Relaxed structures: Im-3m Li(110) on Pbcn FeAl3Si2(110)

9 cells of Li(110) on 1 of FeAl3Si2(110), with [1-12] along [1-10]; the film is strained by +4.0% and −0.1% in the plane and −1.2% along its normal. The learned potential PET-MAD placed the film on the substrate, for up to three pairs of terminations. DFT then relaxed up to 6 Å on each side of the interface, with the rest of the substrate held and the rest of the film rigid, and the same atoms of each slab alone.

The interface (Al36Fe12Li45Si24), relaxed in r2SCAN+rVV10:
117
Lattice="8.5032 0 0 0 9.3819 0 0 0 35.84" pbc="T T F"
Al 5.157 1.399 6.724
Si 7.695 1.514 6.738
Si 3.442 3.182 6.737
Al 0.906 3.298 6.725
Al 3.348 6.022 6.683
Si 0.722 6.118 6.663
Si 4.969 7.956 6.66
Al 7.594 8.05 6.684
Al 6.314 6.05 7.941
Al 2.065 8.019 7.943
Si 2.153 1.508 8.216
Si 6.404 3.183 8.22
Al 8.448 0.022 8.805
Al 0.013 4.706 8.787
Al 4.19 4.669 8.808
Al 4.269 9.364 8.785
Fe 4.192 7.031 8.889
Fe 8.445 7.041 8.888
Fe 0.027 2.348 8.973
Fe 4.279 2.341 8.97
Si 2.069 6.136 9.611
Si 6.325 7.935 9.609
Al 6.377 1.257 9.893
Al 2.123 3.434 9.892
Al 0.966 1.265 11.025
Si 3.553 1.467 11.042
Si 7.805 3.229 11.043
Al 5.22 3.432 11.023
Al 7.524 5.954 10.973
Si 4.931 6.157 10.975
Si 0.679 7.921 10.975
Al 3.269 8.122 10.974
Al 2.095 5.972 12.174
Al 6.346 8.101 12.174
Si 6.411 1.449 12.437
Si 2.16 3.242 12.437
Al 0.01 0.003 13.143
Al 4.239 0.001 13.139
Al 4.262 4.686 13.14
Al 8.495 4.691 13.141
Fe 4.201 7.036 13.088
Fe 8.453 7.036 13.088
Fe 0.053 2.348 13.202
Fe 4.3 2.343 13.201
Si 6.345 6.176 13.843
Si 2.088 7.893 13.849
Al 2.152 1.308 14.136
Al 6.402 3.383 14.121
Si 0.663 6.164 15.249
Si 4.918 7.915 15.234
Al 5.211 1.217 15.338
Si 7.838 1.465 15.325
Si 3.579 3.207 15.335
Al 0.966 3.469 15.345
Al 3.282 5.917 15.256
Al 7.543 8.155 15.264
Al 6.379 5.936 16.378
Al 2.095 8.09 16.417
Si 6.438 3.199 16.717
Si 2.177 1.467 16.76
Fe 4.223 7 17.263
Fe 8.484 7.056 17.317
Fe 4.32 2.321 17.384
Fe 0.045 2.377 17.364
Al 0.101 0.048 17.487
Al 4.388 4.645 17.459
Al 4.132 9.363 17.531
Al 8.426 4.699 17.555
Si 6.355 8.016 17.816
Si 2.192 6.095 17.998
Al 6.362 1.198 18.282
Al 2.142 3.404 18.322
Li 6.473 6.012 19.157
Li 1.919 8.284 19.215
Li 6.398 3.456 19.43
Li 3.827 1.611 19.823
Li 0.435 1.903 19.827
Li 4.455 7.675 19.759
Li 7.636 8.552 19.937
Li 3.655 4.919 19.967
Li 0.66 5.64 19.976
Li 2.126 3.485 21.986
Li 2.142 0.292 22.061
Li 5.373 5.838 22.118
Li 2.456 6.637 22.137
Li 5.184 8.989 22.134
Li 7.718 1.296 22.225
Li 5.046 2.804 22.16
Li 7.828 4.386 22.152
Li 8.083 7.469 22.348
Li 6.538 0.383 24.54
Li 3.704 1.426 24.54
Li 0.87 2.468 24.54
Li 6.538 3.511 24.54
Li 3.704 4.553 24.54
Li 0.87 5.596 24.54
Li 6.538 6.638 24.54
Li 3.704 7.681 24.54
Li 0.87 8.723 24.54
Li 2.295 0.375 26.936
Li 7.963 1.417 26.936
Li 5.129 2.46 26.936
Li 2.295 3.502 26.936
Li 7.963 4.545 26.936
Li 5.129 5.587 26.936
Li 2.295 6.63 26.936
Li 7.963 7.672 26.936
Li 5.129 8.714 26.936
Li 6.54 0.379 29.281
Li 3.706 1.421 29.281
Li 0.871 2.464 29.281
Li 6.54 3.506 29.281
Li 3.706 4.548 29.281
Li 0.871 5.591 29.281
Li 6.54 6.633 29.281
Li 3.706 7.676 29.281
Li 0.871 8.718 29.281

The strained slab of Im-3m Li(110) alone (Li45), relaxed in r2SCAN+rVV10:
45
Lattice="8.5032 0 0 0 9.3819 0 0 0 23.04" pbc="T T F"
Li 6.578 0.395 6.782
Li 3.743 1.438 6.782
Li 0.909 2.48 6.782
Li 6.578 3.523 6.782
Li 3.743 4.565 6.782
Li 0.909 5.607 6.782
Li 6.578 6.65 6.782
Li 3.743 7.692 6.782
Li 0.909 8.735 6.782
Li 2.331 0.393 9.126
Li 7.999 1.435 9.126
Li 5.165 2.478 9.126
Li 2.331 3.52 9.126
Li 7.999 4.563 9.126
Li 5.165 5.605 9.126
Li 2.331 6.648 9.126
Li 7.999 7.69 9.126
Li 5.165 8.732 9.126
Li 6.577 0.399 11.517
Li 3.743 1.441 11.517
Li 0.908 2.483 11.517
Li 6.577 3.526 11.517
Li 3.743 4.568 11.517
Li 0.908 5.611 11.517
Li 6.577 6.653 11.517
Li 3.743 7.696 11.517
Li 0.908 8.738 11.517
Li 2.333 0.39 13.913
Li 8.002 1.433 13.913
Li 5.168 2.475 13.913
Li 2.333 3.517 13.913
Li 8.002 4.56 13.913
Li 5.168 5.602 13.913
Li 2.333 6.645 13.913
Li 8.002 7.687 13.913
Li 5.168 8.729 13.913
Li 6.579 0.394 16.258
Li 3.744 1.436 16.258
Li 0.91 2.479 16.258
Li 6.579 3.521 16.258
Li 3.744 4.564 16.258
Li 0.91 5.606 16.258
Li 6.579 6.649 16.258
Li 3.744 7.691 16.258
Li 0.91 8.733 16.258

The interface (Al36Fe12Li45Si24), relaxed in r2SCAN+rVV10:
117
Lattice="8.5032 0 0 0 9.3819 0 0 0 36" pbc="T T F"
Al 2.096 6.083 6.513
Al 6.35 8.009 6.534
Si 6.357 1.518 6.899
Si 2.105 3.166 6.896
Al 0.033 0.019 7.091
Al 4.275 4.673 7.095
Al 8.431 4.706 7.133
Al 4.173 9.37 7.127
Fe 4.192 7.021 7.404
Fe 8.445 7.054 7.405
Fe 4.263 2.338 7.519
Fe 0.015 2.356 7.52
Si 6.313 6.098 8.032
Si 2.064 7.972 8.039
Al 2.126 1.182 8.348
Al 6.377 3.51 8.342
Al 3.277 5.915 9.39
Si 0.662 6.174 9.411
Si 4.915 7.907 9.412
Al 7.525 8.165 9.391
Al 5.207 1.233 9.457
Si 7.801 1.49 9.508
Si 3.551 3.21 9.51
Al 0.961 3.463 9.458
Al 6.354 6.001 10.593
Al 2.103 8.075 10.6
Si 2.149 1.498 10.884
Si 6.401 3.19 10.883
Fe 4.2 7.036 11.532
Fe 8.451 7.036 11.532
Al 4.249 0 11.581
Al 8.5 0 11.581
Fe 0.046 2.345 11.629
Fe 4.297 2.345 11.629
Al 4.249 4.691 11.581
Al 8.5 4.691 11.581
Si 2.087 6.14 12.28
Si 6.339 7.933 12.28
Al 6.404 1.281 12.544
Al 2.152 3.41 12.544
Al 7.49 5.983 13.635
Si 0.721 7.912 13.634
Al 0.995 1.281 13.709
Si 7.785 3.205 13.729
Si 4.915 6.111 13.696
Al 3.295 8.11 13.68
Si 3.569 1.464 13.771
Al 5.197 3.437 13.784
Al 2.134 5.947 14.831
Al 6.325 8.125 14.823
Si 6.404 1.483 15.176
Si 2.168 3.187 15.177
Al 0.026 4.675 15.699
Fe 8.46 7.019 15.714
Al 8.499 9.377 15.726
Fe 4.205 7.032 15.824
Al 4.27 0.002 15.874
Fe 0.04 2.332 15.882
Fe 4.29 2.334 15.972
Al 4.178 4.663 15.971
Si 6.343 6.098 16.432
Si 2.088 7.936 16.507
Al 6.456 3.459 16.908
Al 2.103 1.263 16.964
Si 0.789 6.222 17.814
Al 7.584 8.031 17.768
Al 5.292 1.294 17.993
Si 8.012 1.256 18.017
Al 0.729 3.52 17.97
Si 5.081 7.946 17.953
Al 3.35 6.113 18.074
Si 3.381 3.135 18.184
Li 7.028 5.809 19.32
Li 1.497 8.399 19.323
Li 7.043 2.812 19.808
Li 1.35 1.929 19.922
Li 6.7 9.307 19.932
Li 1.659 5.062 19.966
Li 4.488 4.294 20.119
Li 3.972 1.287 20.301
Li 4.279 7.415 20.361
Li 8.325 7.367 22.08
Li 8.319 4.202 22.243
Li 8.343 1.096 22.369
Li 2.658 3.214 22.43
Li 5.614 5.461 22.449
Li 2.588 9.37 22.426
Li 5.587 2.322 22.454
Li 2.692 6.285 22.464
Li 5.524 8.675 22.58
Li 6.899 0.192 24.78
Li 4.065 1.234 24.78
Li 1.23 2.277 24.78
Li 6.899 3.319 24.78
Li 4.065 4.362 24.78
Li 1.23 5.404 24.78
Li 6.899 6.446 24.78
Li 4.065 7.489 24.78
Li 1.23 8.531 24.78
Li 2.655 0.183 27.176
Li 8.324 1.226 27.176
Li 5.49 2.268 27.176
Li 2.655 3.311 27.176
Li 8.324 4.353 27.176
Li 5.49 5.395 27.176
Li 2.655 6.438 27.176
Li 8.324 7.48 27.176
Li 5.49 8.523 27.176
Li 6.901 0.187 29.521
Li 4.066 1.23 29.521
Li 1.232 2.272 29.521
Li 6.901 3.314 29.521
Li 4.066 4.357 29.521
Li 1.232 5.399 29.521
Li 6.901 6.442 29.521
Li 4.066 7.484 29.521
Li 1.232 8.527 29.521
